Relaxed structures: Pm-3m CsPbBr3(100) on P-3m1 PtS2(0001)

3 cells of CsPbBr3(100) on 10 of PtS2(0001), with [010] along [1-100]; the film is strained by +4.7% and +0.8% in the plane and −0.7% along its normal. The learned potential PET-MAD placed the film on the substrate, for up to three pairs of terminations. DFT then relaxed up to 6 Å on each side of the interface, with the rest of the substrate held and the rest of the film rigid, and the same atoms of each slab alone.

The interface (36 Br, 12 Cs, 12 Pb, 50 Pt and 100 S atoms), relaxed in r2SCAN+rVV10:
210
Lattice="0 6.1594 0 -17.7806 0 0 0 0 60.48" pbc="T T F"
S -16.006 1.02 7.16
S -12.45 1.02 7.16
S -8.894 1.02 7.16
S -5.338 1.02 7.16
S -1.782 1.02 7.16
S -14.229 4.1 7.16
S -10.672 4.1 7.16
S -7.116 4.1 7.16
S -3.56 4.1 7.16
S -0.004 4.1 7.16
Pt -16.007 3.072 8.396
Pt -12.45 3.072 8.396
Pt -8.894 3.072 8.396
Pt -5.338 3.072 8.396
Pt -1.782 3.072 8.396
Pt -14.229 6.152 8.396
Pt -10.672 6.152 8.396
Pt -7.116 6.152 8.396
Pt -3.56 6.152 8.396
Pt -0.004 6.152 8.396
S -14.229 2.048 9.609
S -10.672 2.048 9.609
S -7.116 2.048 9.609
S -3.56 2.048 9.609
S -0.004 2.048 9.609
S -16.007 5.128 9.609
S -12.451 5.128 9.609
S -8.895 5.128 9.609
S -5.338 5.128 9.609
S -1.782 5.128 9.609
S -16.003 1.027 12.243
S -12.446 1.027 12.243
S -8.89 1.027 12.243
S -5.334 1.027 12.243
S -1.778 1.027 12.243
S -14.225 4.106 12.243
S -10.668 4.106 12.243
S -7.112 4.106 12.243
S -3.556 4.106 12.243
S 0 4.106 12.243
Pt -14.225 0 13.468
Pt -10.668 0 13.468
Pt -7.112 0 13.468
Pt -3.556 0 13.468
Pt 0 0 13.468
Pt -16.003 3.08 13.468
Pt -12.446 3.08 13.468
Pt -8.89 3.08 13.468
Pt -5.334 3.08 13.468
Pt -1.778 3.08 13.468
S -14.225 2.053 14.693
S -10.668 2.053 14.693
S -7.112 2.053 14.693
S -3.556 2.053 14.693
S 0 2.053 14.693
S -16.003 5.133 14.693
S -12.446 5.133 14.693
S -8.89 5.133 14.693
S -5.334 5.133 14.693
S -1.778 5.133 14.693
S -16.003 1.027 17.336
S -12.446 1.027 17.336
S -8.89 1.027 17.336
S -5.334 1.027 17.336
S -1.778 1.027 17.336
S -14.225 4.106 17.336
S -10.668 4.106 17.336
S -7.112 4.106 17.336
S -3.556 4.106 17.336
S 0 4.106 17.336
Pt -14.225 0 18.561
Pt -10.668 0 18.561
Pt -7.112 0 18.561
Pt -3.556 0 18.561
Pt 0 0 18.561
Pt -16.003 3.08 18.561
Pt -12.446 3.08 18.561
Pt -8.89 3.08 18.561
Pt -5.334 3.08 18.561
Pt -1.778 3.08 18.561
S -14.225 2.053 19.787
S -10.668 2.053 19.787
S -7.112 2.053 19.787
S -3.556 2.053 19.787
S 0 2.053 19.787
S -16.003 5.133 19.787
S -12.446 5.133 19.787
S -8.89 5.133 19.787
S -5.334 5.133 19.787
S -1.778 5.133 19.787
S -16.003 1.027 22.43
S -12.446 1.027 22.43
S -8.89 1.027 22.43
S -5.334 1.027 22.43
S -1.778 1.027 22.43
S -14.225 4.106 22.43
S -10.668 4.106 22.43
S -7.112 4.106 22.43
S -3.556 4.106 22.43
S 0 4.106 22.43
Pt -14.225 0 23.655
Pt -10.668 0 23.655
Pt -7.112 0 23.655
Pt -3.556 0 23.655
Pt 0 0 23.655
Pt -16.003 3.08 23.655
Pt -12.446 3.08 23.655
Pt -8.89 3.08 23.655
Pt -5.334 3.08 23.655
Pt -1.778 3.08 23.655
S -14.225 2.053 24.88
S -10.668 2.053 24.88
S -7.112 2.053 24.88
S -3.556 2.053 24.88
S 0 2.053 24.88
S -16.003 5.133 24.88
S -12.446 5.133 24.88
S -8.89 5.133 24.88
S -5.334 5.133 24.88
S -1.778 5.133 24.88
S -16.005 1.036 27.544
S -12.436 1.028 27.543
S -8.898 1.029 27.54
S -5.327 1.036 27.54
S -1.776 1.022 27.535
S -17.773 4.118 27.532
S -14.221 4.115 27.54
S -10.667 4.103 27.54
S -7.112 4.113 27.537
S -3.559 4.116 27.53
Pt -1.776 3.082 28.736
Pt -17.775 0.008 28.762
Pt -14.224 0.005 28.757
Pt -10.666 0.003 28.765
Pt -7.109 0.005 28.752
Pt -3.558 0.007 28.759
Pt -16.001 3.093 28.758
Pt -12.443 3.082 28.758
Pt -8.889 3.082 28.757
Pt -5.331 3.091 28.755
S -10.666 2.046 30
S -14.23 2.067 29.992
S -7.103 2.065 29.987
S -3.551 2.064 29.992
S -0.001 2.066 29.994
S -15.992 5.145 30
S -12.454 5.132 29.991
S -8.875 5.133 29.991
S -5.344 5.144 29.995
S -1.777 5.121 29.97
Pb -1.708 3.773 32.897
Pb -13.591 3.879 32.875
Pb -7.616 3.889 32.871
Br -10.609 3.867 33.13
Br -13.62 0.541 33.276
Br -7.586 0.547 33.276
Br -1.702 0.477 33.264
Br -16.537 3.671 33.349
Br -4.676 3.684 33.325
Cs -10.599 0.741 35.619
Cs -16.541 0.663 35.701
Cs -4.649 0.665 35.689
Br -13.466 3.531 35.669
Br -7.746 3.538 35.664
Br -1.733 3.486 35.696
Br -13.565 0.633 38.613
Br -7.638 0.633 38.613
Br -1.711 0.633 38.613
Br -16.528 3.712 38.613
Pb -13.565 3.712 38.613
Br -10.601 3.712 38.613
Pb -7.638 3.712 38.613
Br -4.674 3.712 38.613
Pb -1.711 3.712 38.613
Cs -16.528 0.633 41.532
Cs -10.601 0.633 41.532
Cs -4.674 0.633 41.532
Br -13.565 3.712 41.532
Br -7.638 3.712 41.532
Br -1.711 3.712 41.532
Br -13.565 0.633 44.451
Br -7.638 0.633 44.451
Br -1.711 0.633 44.451
Br -16.528 3.712 44.451
Pb -13.565 3.712 44.451
Br -10.601 3.712 44.451
Pb -7.638 3.712 44.451
Br -4.674 3.712 44.451
Pb -1.711 3.712 44.451
Cs -16.528 0.633 47.371
Cs -10.601 0.633 47.371
Cs -4.674 0.633 47.371
Br -13.565 3.712 47.371
Br -7.638 3.712 47.371
Br -1.711 3.712 47.371
Br -13.574 0.625 50.278
Br -7.647 0.625 50.278
Br -1.72 0.625 50.278
Br -16.537 3.697 50.281
Br -10.61 3.697 50.281
Br -4.683 3.697 50.281
Pb -13.576 3.712 50.436
Pb -7.649 3.712 50.436
Pb -1.722 3.712 50.436
Cs -16.527 0.631 52.628
Cs -10.6 0.631 52.628
Cs -4.673 0.631 52.628
Br -13.602 3.697 53.31
Br -7.675 3.697 53.31
Br -1.748 3.697 53.31

The strained slab of Pm-3m CsPbBr3(100) alone (36 Br, 12 Cs and 12 Pb atoms), relaxed in r2SCAN+rVV10:
60
Lattice="0 6.1594 0 -17.7806 0 0 0 0 33.6" pbc="T T F"
Pb -13.573 3.813 6.576
Pb -7.646 3.812 6.575
Pb -1.719 3.813 6.577
Br -16.533 3.702 6.912
Br -10.607 3.702 6.912
Br -4.679 3.702 6.913
Br -13.568 0.439 6.957
Br -7.641 0.437 6.956
Br -1.714 0.439 6.957
Cs -16.527 0.651 9.343
Cs -10.6 0.652 9.343
Cs -4.673 0.652 9.343
Br -13.572 3.405 9.351
Br -7.645 3.405 9.352
Br -1.718 3.405 9.351
Br -13.56 0.624 12.328
Br -7.633 0.624 12.328
Br -1.707 0.624 12.328
Br -16.524 3.703 12.328
Pb -13.56 3.703 12.328
Br -10.597 3.703 12.328
Pb -7.633 3.703 12.328
Br -4.67 3.703 12.328
Pb -1.707 3.703 12.328
Cs -16.524 0.624 15.247
Cs -10.597 0.624 15.247
Cs -4.67 0.624 15.247
Br -13.56 3.703 15.247
Br -7.633 3.703 15.247
Br -1.707 3.703 15.247
Br -13.56 0.624 18.166
Br -7.633 0.624 18.166
Br -1.707 0.624 18.166
Br -16.524 3.703 18.166
Pb -13.56 3.703 18.166
Br -10.597 3.703 18.166
Pb -7.633 3.703 18.166
Br -4.67 3.703 18.166
Pb -1.707 3.703 18.166
Cs -16.524 0.624 21.086
Cs -10.597 0.624 21.086
Cs -4.67 0.624 21.086
Br -13.56 3.703 21.086
Br -7.633 3.703 21.086
Br -1.707 3.703 21.086
Br -13.569 0.616 23.993
Br -7.643 0.616 23.993
Br -1.716 0.616 23.993
Br -16.532 3.688 23.996
Br -10.605 3.688 23.996
Br -4.679 3.688 23.996
Pb -13.571 3.703 24.151
Pb -7.645 3.703 24.151
Pb -1.718 3.703 24.151
Cs -16.523 0.622 26.343
Cs -10.596 0.622 26.343
Cs -4.669 0.622 26.343
Br -13.598 3.688 27.025
Br -7.671 3.688 27.025
Br -1.744 3.688 27.025

The interface (36 Br, 12 Cs, 12 Pb, 50 Pt and 100 S atoms), relaxed in r2SCAN+rVV10:
210
Lattice="0 6.1594 0 -17.7806 0 0 0 0 60.48" pbc="T T F"
S -16.006 1.02 7.157
S -12.45 1.02 7.157
S -8.894 1.02 7.157
S -5.338 1.02 7.157
S -1.782 1.02 7.157
S -14.229 4.1 7.157
S -10.672 4.1 7.157
S -7.116 4.1 7.157
S -3.56 4.1 7.157
S -0.004 4.1 7.157
Pt -16.007 3.072 8.394
Pt -12.45 3.072 8.394
Pt -8.894 3.072 8.394
Pt -5.338 3.072 8.394
Pt -1.782 3.072 8.394
Pt -14.229 6.152 8.394
Pt -10.672 6.152 8.394
Pt -7.116 6.152 8.394
Pt -3.56 6.152 8.394
Pt -0.004 6.152 8.394
S -14.229 2.048 9.607
S -10.672 2.048 9.607
S -7.116 2.048 9.607
S -3.56 2.048 9.607
S -0.004 2.048 9.607
S -16.007 5.128 9.607
S -12.451 5.128 9.607
S -8.895 5.128 9.607
S -5.338 5.128 9.607
S -1.782 5.128 9.607
S -16.003 1.027 12.24
S -12.446 1.027 12.24
S -8.89 1.027 12.24
S -5.334 1.027 12.24
S -1.778 1.027 12.24
S -14.225 4.106 12.24
S -10.668 4.106 12.24
S -7.112 4.106 12.24
S -3.556 4.106 12.24
S 0 4.106 12.24
Pt -14.225 0 13.465
Pt -10.668 0 13.465
Pt -7.112 0 13.465
Pt -3.556 0 13.465
Pt 0 0 13.465
Pt -16.003 3.08 13.465
Pt -12.446 3.08 13.465
Pt -8.89 3.08 13.465
Pt -5.334 3.08 13.465
Pt -1.778 3.08 13.465
S -14.225 2.053 14.691
S -10.668 2.053 14.691
S -7.112 2.053 14.691
S -3.556 2.053 14.691
S 0 2.053 14.691
S -16.003 5.133 14.691
S -12.446 5.133 14.691
S -8.89 5.133 14.691
S -5.334 5.133 14.691
S -1.778 5.133 14.691
S -16.003 1.027 17.334
S -12.446 1.027 17.334
S -8.89 1.027 17.334
S -5.334 1.027 17.334
S -1.778 1.027 17.334
S -14.225 4.106 17.334
S -10.668 4.106 17.334
S -7.112 4.106 17.334
S -3.556 4.106 17.334
S 0 4.106 17.334
Pt -14.225 0 18.559
Pt -10.668 0 18.559
Pt -7.112 0 18.559
Pt -3.556 0 18.559
Pt 0 0 18.559
Pt -16.003 3.08 18.559
Pt -12.446 3.08 18.559
Pt -8.89 3.08 18.559
Pt -5.334 3.08 18.559
Pt -1.778 3.08 18.559
S -14.225 2.053 19.784
S -10.668 2.053 19.784
S -7.112 2.053 19.784
S -3.556 2.053 19.784
S 0 2.053 19.784
S -16.003 5.133 19.784
S -12.446 5.133 19.784
S -8.89 5.133 19.784
S -5.334 5.133 19.784
S -1.778 5.133 19.784
S -16.003 1.027 22.427
S -12.446 1.027 22.427
S -8.89 1.027 22.427
S -5.334 1.027 22.427
S -1.778 1.027 22.427
S -14.225 4.106 22.427
S -10.668 4.106 22.427
S -7.112 4.106 22.427
S -3.556 4.106 22.427
S 0 4.106 22.427
Pt -14.225 0 23.652
Pt -10.668 0 23.652
Pt -7.112 0 23.652
Pt -3.556 0 23.652
Pt 0 0 23.652
Pt -16.003 3.08 23.652
Pt -12.446 3.08 23.652
Pt -8.89 3.08 23.652
Pt -5.334 3.08 23.652
Pt -1.778 3.08 23.652
S -14.225 2.053 24.878
S -10.668 2.053 24.878
S -7.112 2.053 24.878
S -3.556 2.053 24.878
S 0 2.053 24.878
S -16.003 5.133 24.878
S -12.446 5.133 24.878
S -8.89 5.133 24.878
S -5.334 5.133 24.878
S -1.778 5.133 24.878
S -15.992 1.038 27.542
S -12.46 1.03 27.536
S -8.894 1.044 27.527
S -5.321 1.033 27.537
S -1.792 1.038 27.542
S -14.235 4.091 27.549
S -10.667 4.095 27.542
S -7.115 4.096 27.544
S -3.55 4.092 27.549
S 0.001 4.1 27.554
Pt -10.671 0.002 28.736
Pt -7.113 0.004 28.734
Pt -0.001 0.001 28.742
Pt -3.558 0.001 28.758
Pt -16.002 3.078 28.782
Pt -12.45 3.073 28.764
Pt -8.892 3.082 28.773
Pt -5.333 3.075 28.768
Pt -1.78 3.077 28.78
Pt -14.226 6.158 28.757
S -14.22 2.029 30.003
S -10.677 2.04 29.991
S -7.108 2.042 29.993
S -3.561 2.032 30.005
S -0.002 2.043 30.008
S -16.02 5.148 30
S -12.436 5.139 29.993
S -5.35 5.143 29.991
S -1.765 5.147 29.996
S -8.89 5.157 29.981
Br -3.486 4.003 32.832
Br -8.95 3.249 32.877
Br -14.401 3.943 32.852
Cs -0.282 0.229 33.364
Cs -12.07 0.774 33.448
Cs -6.227 0.44 33.48
Br -0.178 3.398 35.423
Pb -9.075 3.511 35.731
Pb -3.17 3.628 35.679
Pb -14.954 3.666 35.676
Br -15.063 0.54 35.804
Br -3.136 0.514 35.846
Br -9.122 0.449 35.864
Br -12.034 3.525 36.048
Br -6.11 3.502 35.954
Cs -12.016 0.558 38.692
Cs -6.089 0.558 38.692
Cs -0.162 0.558 38.692
Br -14.979 3.637 38.692
Br -9.053 3.637 38.692
Br -3.126 3.637 38.692
Br -14.979 0.558 41.612
Br -9.053 0.558 41.612
Br -3.126 0.558 41.612
Pb -14.979 3.637 41.612
Br -12.016 3.637 41.612
Pb -9.053 3.637 41.612
Br -6.089 3.637 41.612
Pb -3.126 3.637 41.612
Br -0.162 3.637 41.612
Cs -12.016 0.558 44.531
Cs -6.089 0.558 44.531
Cs -0.162 0.558 44.531
Br -14.979 3.637 44.531
Br -9.053 3.637 44.531
Br -3.126 3.637 44.531
Br -14.979 0.558 47.45
Br -9.053 0.558 47.45
Br -3.126 0.558 47.45
Pb -14.979 3.637 47.45
Br -12.016 3.637 47.45
Pb -9.053 3.637 47.45
Br -6.089 3.637 47.45
Pb -3.126 3.637 47.45
Br -0.162 3.637 47.45
Br -14.984 3.429 50.435
Br -9.057 3.429 50.435
Br -3.13 3.429 50.435
Cs -12.017 0.555 50.468
Cs -6.09 0.555 50.468
Cs -0.163 0.555 50.468
Br -14.984 0.434 52.863
Br -9.057 0.434 52.863
Br -3.13 0.434 52.863
Br -12.034 3.66 52.886
Br -6.107 3.66 52.886
Br -0.18 3.66 52.886
Pb -14.999 3.788 53.219
Pb -9.072 3.788 53.219
Pb -3.145 3.788 53.219

The strained slab of Pm-3m CsPbBr3(100) alone (36 Br, 12 Cs and 12 Pb atoms), relaxed in r2SCAN+rVV10:
60
Lattice="0 6.1594 0 -17.7806 0 0 0 0 33.6" pbc="T T F"
Br -9.074 3.674 6.594
Br -15.065 3.784 6.596
Br -3.163 3.803 6.598
Cs -0.083 0.443 7.319
Cs -11.931 0.456 7.317
Cs -6.013 0.493 7.317
Pb -14.959 3.645 9.468
Pb -9.024 3.619 9.467
Pb -3.1 3.658 9.47
Br -9.002 0.539 9.611
Br -14.924 0.554 9.614
Br -3.077 0.566 9.618
Br -11.989 3.56 9.57
Br -6.061 3.583 9.602
Br -0.136 3.568 9.619
Cs -11.992 0.593 12.506
Cs -6.065 0.593 12.506
Cs -0.138 0.593 12.506
Br -14.955 3.673 12.506
Br -9.028 3.673 12.506
Br -3.101 3.673 12.506
Br -14.955 0.593 15.426
Br -9.028 0.593 15.426
Br -3.101 0.593 15.426
Pb -14.955 3.673 15.426
Br -11.992 3.673 15.426
Pb -9.028 3.673 15.426
Br -6.065 3.673 15.426
Pb -3.101 3.673 15.426
Br -0.138 3.673 15.426
Cs -11.992 0.593 18.345
Cs -6.065 0.593 18.345
Cs -0.138 0.593 18.345
Br -14.955 3.673 18.345
Br -9.028 3.673 18.345
Br -3.101 3.673 18.345
Br -14.955 0.593 21.264
Br -9.028 0.593 21.264
Br -3.101 0.593 21.264
Pb -14.955 3.673 21.264
Br -11.992 3.673 21.264
Pb -9.028 3.673 21.264
Br -6.065 3.673 21.264
Pb -3.101 3.673 21.264
Br -0.138 3.673 21.264
Br -14.96 3.464 24.249
Br -9.033 3.464 24.249
Br -3.106 3.464 24.249
Cs -11.992 0.591 24.282
Cs -6.065 0.591 24.282
Cs -0.139 0.591 24.282
Br -14.96 0.47 26.677
Br -9.033 0.47 26.677
Br -3.106 0.47 26.677
Br -12.009 3.696 26.7
Br -6.082 3.696 26.7
Br -0.155 3.696 26.7
Pb -14.974 3.824 27.033
Pb -9.047 3.824 27.033
Pb -3.121 3.824 27.033
